Relaxed point defects in In5P3Te3 (Cm)

Each is one defect in a periodic cell, named by the atoms that it adds and removes. Nearby atoms may have rearranged, and its site needn't be the most stable one. Unless it was free, the lattice is the bulk crystal's, which may come from another functional.

Te in place of one P atom (In50P29Te31, charge +1), relaxed in r2SCAN:
110
Lattice="4.9219 -12.7812 7.0705 -4.9219 -12.7812 -7.0705 13.5259 6.3906 -7.0702" pbc="T T T"
Te 8.594 -6.387 -11.859
P 4.862 -8.533 -11.584
In 7.308 -8.695 -10.795
Te 0.293 -12.782 -8.057
Te 7.659 -12.787 -8.057
Te 3.974 -6.39 -8.052
Te 10.912 -14.647 -8.031
Te 3.53 -10.917 -8.02
Te 10.916 -10.924 -8.012
Te 7.206 -8.267 -7.992
Te 11.375 -6.392 -7.978
Te 7.206 -4.518 -7.988
Te 10.917 -1.861 -8.015
Te 10.911 1.862 -8.027
In 9.832 -17.035 -7.07
In 13.523 -14.903 -7.072
In -1.216 -10.65 -7.073
In 13.536 -10.648 -7.052
In 2.459 -8.522 -7.055
In 13.534 -2.137 -7.052
In 13.524 2.117 -7.071
In 6.139 -14.914 -7.049
In 6.133 -10.682 -7.028
In 9.837 -8.544 -7.036
In 9.839 -4.24 -7.038
In 6.13 -2.103 -7.025
P 6.132 -19.173 -4.812
P 2.445 -12.775 -4.81
P 9.814 -12.766 -4.809
P 6.142 -6.382 -4.807
P 13.51 -6.386 -4.807
P 9.812 -0.01 -4.807
P 2.48 -17.071 -4.51
P 9.785 -17.027 -4.514
P -1.169 -14.945 -4.519
P 6.132 -14.893 -4.504
P 13.547 -14.824 -4.518
P 6.153 -10.662 -4.489
P -1.169 -10.616 -4.518
P 13.537 -10.638 -4.507
P 2.485 -8.488 -4.511
P 9.842 -8.505 -4.496
P 2.467 -4.27 -4.507
P 9.844 -4.271 -4.497
P 6.15 -2.116 -4.487
P 13.536 -2.139 -4.507
P 13.549 2.045 -4.516
In 4.991 -21.215 -3.831
In 1.081 -19.175 -3.835
In 8.438 -19.17 -3.807
In -2.371 -17.142 -3.801
In 5.001 -17.129 -3.823
In 1.36 -14.842 -3.826
In 8.647 -14.789 -3.828
In 4.762 -12.775 -3.823
In 12.135 -12.725 -3.829
In 1.358 -10.711 -3.821
In 8.682 -10.726 -3.816
In -2.372 -8.416 -3.806
In 5.008 -8.426 -3.828
In 12.375 -8.422 -3.824
In 1.083 -6.384 -3.835
In 8.46 -6.387 -3.822
In 12.374 -4.352 -3.819
In 4.994 -4.344 -3.826
In 8.681 -2.05 -3.818
In 12.134 -0.051 -3.829
In 4.757 -0.002 -3.831
In 8.645 2.013 -3.823
In 12.229 -16.864 -3.719
In -2.31 -12.78 -3.735
Te 1.09 -23.677 -0.968
Te 4.771 -21.034 -0.958
Te 1.518 -19.169 -0.988
Te 4.769 -17.305 -0.953
Te 1.084 -14.651 -0.963
Te 8.453 -14.647 -0.954
Te 5.208 -12.785 -0.983
Te 12.58 -12.781 -0.986
Te 1.086 -10.914 -0.961
Te 8.454 -10.916 -0.952
Te 4.771 -8.26 -0.957
Te 12.14 -8.262 -0.952
Te 1.518 -6.397 -0.988
Te 8.903 -6.394 -0.984
Te 16.263 -6.392 -0.992
Te 4.772 -4.535 -0.954
Te 1.09 -1.888 -0.967
Te 8.453 -1.87 -0.952
Te 12.14 -4.524 -0.947
In 7.378 -17.04 0.018
In 3.694 -14.913 0.02
In 3.698 -10.653 0.016
In 11.063 -10.653 0.019
In 7.382 -8.52 0.015
In 14.752 -8.53 0.001
In 7.386 -4.268 0.015
In 3.706 -2.137 -0.004
P 3.676 -19.166 2.263
P 7.361 -12.781 2.256
P 3.675 -6.391 2.261
P 3.697 -14.898 2.566
P 3.698 -10.663 2.563
P 11.054 -10.668 2.565
P 7.386 -8.508 2.561
In 2.539 -17.119 3.24
In 6.228 -14.826 3.224
In 2.313 -12.779 3.223
In 6.229 -10.733 3.223
In 2.54 -8.439 3.235

P in place of one Te atom (In50P31Te29, charge -1), relaxed in r2SCAN:
110
Lattice="4.9219 -12.7812 7.0705 -4.9219 -12.7812 -7.0705 13.5259 6.3906 -7.0702" pbc="T T T"
P 8.656 -6.389 -11.83
P 4.923 -8.51 -11.573
In 7.463 -8.414 -10.889
In 7.462 -4.364 -10.886
In 10.89 -6.393 -10.593
Te 7.659 -12.786 -8.054
P 11.355 -6.394 -8.08
Te 10.915 -14.643 -8.023
Te 0.272 -12.787 -8.043
Te 3.549 -10.908 -8.014
Te 10.876 -10.843 -8.005
Te 7.267 -8.256 -8.029
Te 3.974 -6.397 -8.042
Te 7.27 -4.53 -8.03
Te 10.873 -1.943 -8.007
Te 10.913 1.856 -8.02
In 9.987 -8.283 -7.177
In 9.99 -4.504 -7.176
In 6.141 -14.912 -7.053
In 6.177 -10.624 -7.061
In 13.491 -10.648 -7.059
In 6.174 -2.165 -7.062
In 13.487 -2.14 -7.06
In 9.833 -17.037 -7.048
In 13.526 -14.906 -7.039
In -1.25 -10.681 -6.991
In 2.45 -8.525 -7.043
In 13.526 2.12 -7.041
P 6.129 -19.171 -4.783
P 2.426 -12.779 -4.778
P 9.821 -12.783 -4.804
P 6.13 -6.386 -4.791
P 13.514 -6.387 -4.797
P 9.821 0.007 -4.806
P 9.854 -8.483 -4.595
P 9.855 -4.297 -4.595
P 9.844 -17.051 -4.501
P 2.457 -17.045 -4.501
P -1.255 -14.872 -4.451
P 6.148 -14.895 -4.504
P 13.535 -14.904 -4.495
P -1.257 -10.692 -4.452
P 6.155 -10.66 -4.512
P 13.526 -10.66 -4.508
P 2.455 -8.516 -4.494
P 2.461 -4.275 -4.503
P 6.156 -2.122 -4.513
P 13.525 -2.119 -4.509
P 13.536 2.124 -4.496
In 8.703 -10.696 -3.885
In 8.483 -6.389 -3.862
In 8.706 -2.081 -3.89
In 4.99 -21.22 -3.814
In 1.073 -19.167 -3.832
In 8.463 -19.171 -3.822
In -2.376 -17.116 -3.795
In 4.987 -17.12 -3.822
In 1.273 -14.825 -3.807
In 8.684 -14.824 -3.822
In 4.762 -12.773 -3.828
In 12.15 -12.784 -3.834
In 1.271 -10.734 -3.805
In -2.376 -8.446 -3.797
In 4.992 -8.435 -3.83
In 12.352 -8.43 -3.847
In 1.071 -6.393 -3.829
In 4.993 -4.341 -3.818
In 12.351 -4.346 -3.843
In 4.769 -0.007 -3.824
In 12.15 0.005 -3.835
In 8.683 2.047 -3.819
Te 1.075 -23.685 -0.956
Te 1.504 -19.161 -0.984
Te 4.757 -17.291 -0.95
Te 5.189 -12.785 -0.975
Te 12.577 -12.782 -0.983
Te 8.461 -10.89 -0.997
Te 4.753 -8.274 -0.954
Te 12.14 -8.269 -0.962
Te 1.5 -6.409 -0.981
Te 8.878 -6.391 -0.995
Te 16.272 -6.395 -0.966
Te 12.144 -4.519 -0.959
Te 1.074 -1.88 -0.956
Te 8.466 -1.897 -1.001
Te 4.753 -21.074 -0.937
Te 8.468 -14.66 -0.947
Te 1.027 -14.626 -0.934
Te 1.029 -10.942 -0.932
Te 4.751 -4.497 -0.939
In 7.376 -17.048 0.018
In 3.645 -14.906 0.014
In 3.648 -10.661 0.014
In 11.061 -10.657 0.017
In 7.37 -8.522 0.012
In 14.751 -8.532 0.022
In 7.371 -4.261 0.02
In 3.671 -2.112 0.08
P 3.664 -19.175 2.276
P 7.362 -12.779 2.272
P 3.666 -6.384 2.274
P 3.69 -14.898 2.565
P 3.691 -10.663 2.566
P 11.07 -10.664 2.567
P 7.384 -8.505 2.561
In 2.529 -17.125 3.245
In 6.223 -14.828 3.242
In 6.223 -10.729 3.244
In 2.53 -8.433 3.241
In 2.307 -12.78 3.253
